Relaxed surfaces of Cu3Au4 (I4/mmm)

Miller indices refer to the conventional cell with roughly a = 2.9 Å, c = 25.4 Å. A slab's termination, or an adsorbate's site, needn't be the most stable one. Unless it was free, the lattice is the bulk crystal's, which may come from another functional.

A (001) slab with H added as an adsorbate (Au20Cu15H), relaxed in r2SCAN with the first 20 atoms held:
36
Lattice="2.8569 5.7137 0 -5.7137 2.8569 0 0 0 24.869" pbc="T T F"
Au 0 0 5.889
Au -2.857 2.857 5.889
Au 0 2.857 5.889
Au -2.857 5.714 5.889
Au 0 5.714 5.889
Cu -1.428 1.428 7.609
Cu -4.285 4.285 7.609
Cu -1.428 4.285 7.609
Cu 1.428 4.285 7.609
Cu -1.428 7.142 7.609
Au 0 0 9.406
Au -2.857 2.857 9.406
Au 0 2.857 9.406
Au -2.857 5.714 9.406
Au 0 5.714 9.406
Cu -1.428 1.428 11.185
Cu -4.285 4.285 11.185
Cu -1.428 4.285 11.185
Cu 1.428 4.285 11.185
Cu -1.428 7.142 11.185
Au -0.006 0.003 12.961
Au -2.857 2.857 12.954
Au 0.006 2.854 12.961
Au -2.853 5.711 12.957
Au -0.003 5.717 12.957
Cu -1.408 4.258 14.748
Cu -1.449 7.17 14.748
Cu -1.404 1.433 14.758
Cu -4.31 4.281 14.758
Cu 1.428 4.285 14.758
Au -2.842 5.71 16.446
Au -0.015 5.717 16.446
Au -2.857 2.857 16.455
Au 0.009 2.907 16.565
Au -2.866 8.52 16.565
H 0 1.428 17.524

A (001) slab with H added as an adsorbate (Au20Cu15H), relaxed in r2SCAN with the first 20 atoms held:
36
Lattice="2.8569 5.7137 0 -5.7137 2.8569 0 0 0 24.869" pbc="T T F"
Au 0 0 5.889
Au -2.857 2.857 5.889
Au 0 2.857 5.889
Au -2.857 5.714 5.889
Au 0 5.714 5.889
Cu -1.428 1.428 7.609
Cu -4.285 4.285 7.609
Cu -1.428 4.285 7.609
Cu 1.428 4.285 7.609
Cu -1.428 7.142 7.609
Au 0 0 9.406
Au -2.857 2.857 9.406
Au 0 2.857 9.406
Au -2.857 5.714 9.406
Au 0 5.714 9.406
Cu -1.428 1.428 11.185
Cu -4.285 4.285 11.185
Cu -1.428 4.285 11.185
Cu 1.428 4.285 11.185
Cu -1.428 7.142 11.185
Au 0 0 12.943
Au -2.859 2.859 12.957
Au -0.002 2.855 12.957
Au -2.855 5.716 12.957
Au 0.002 5.712 12.957
Cu -1.428 4.285 14.729
Cu -1.439 1.414 14.752
Cu -4.299 4.296 14.752
Cu 1.442 4.275 14.752
Cu -1.418 7.156 14.752
Au 0 0 16.473
Au -2.87 2.842 16.5
Au 0.015 2.844 16.5
Au -2.872 5.727 16.5
Au 0.013 5.728 16.5
H -1.428 4.285 16.853

A (001) slab with H added as an adsorbate (Au20Cu15H), relaxed in r2SCAN with the first 20 atoms held:
36
Lattice="2.8569 5.7137 0 -5.7137 2.8569 0 0 0 24.869" pbc="T T F"
Au 0 0 5.889
Au -2.857 2.857 5.889
Au 0 2.857 5.889
Au -2.857 5.714 5.889
Au 0 5.714 5.889
Cu -1.428 1.428 7.609
Cu -4.285 4.285 7.609
Cu -1.428 4.285 7.609
Cu 1.428 4.285 7.609
Cu -1.428 7.142 7.609
Au 0 0 9.406
Au -2.857 2.857 9.406
Au 0 2.857 9.406
Au -2.857 5.714 9.406
Au 0 5.714 9.406
Cu -1.428 1.428 11.185
Cu -4.285 4.285 11.185
Cu -1.428 4.285 11.185
Cu 1.428 4.285 11.185
Cu -1.428 7.142 11.185
Au 0 0 12.975
Au -2.849 2.854 12.956
Au 0.003 2.865 12.956
Au -2.86 5.706 12.956
Au -0.008 5.717 12.956
Cu -1.395 1.4 14.759
Cu -4.314 4.252 14.759
Cu -1.428 4.285 14.757
Cu 1.457 4.318 14.759
Cu -1.461 7.171 14.759
Au -2.838 2.845 16.458
Au 0.012 2.876 16.458
Au -2.869 5.695 16.458
Au -0.019 5.726 16.458
Au 0 0 16.622
H 0 0 18.224

A (001) slab with O2H added as an adsorbate (Au20Cu15HO2), relaxed in r2SCAN with the first 20 atoms held:
38
Lattice="2.8569 5.7137 0 -5.7137 2.8569 0 0 0 24.869" pbc="T T F"
Au 0 0 5.889
Au -2.857 2.857 5.889
Au 0 2.857 5.889
Au -2.857 5.714 5.889
Au 0 5.714 5.889
Cu -1.428 1.428 7.609
Cu -4.285 4.285 7.609
Cu -1.428 4.285 7.609
Cu 1.428 4.285 7.609
Cu -1.428 7.142 7.609
Au 0 0 9.406
Au -2.857 2.857 9.406
Au 0 2.857 9.406
Au -2.857 5.714 9.406
Au 0 5.714 9.406
Cu -1.428 1.428 11.185
Cu -4.285 4.285 11.185
Cu -1.428 4.285 11.185
Cu 1.428 4.285 11.185
Cu -1.428 7.142 11.185
Au -0.013 2.852 12.936
Au 0.014 5.72 12.941
Au -2.862 2.876 12.973
Au -2.857 5.713 12.969
Au -2.853 8.55 12.971
Cu -4.352 4.337 14.747
Cu -1.367 7.093 14.744
Cu -1.421 1.43 14.774
Cu -1.341 4.293 14.772
Cu 1.34 4.272 14.774
Au -2.871 2.919 16.422
Au -2.853 5.707 16.425
Au -2.837 8.508 16.425
Au -0.019 2.742 16.579
Au 0.007 5.831 16.571
O 0.022 4.304 18.222
O 1.321 4.259 18.877
H 1.199 4.942 19.551
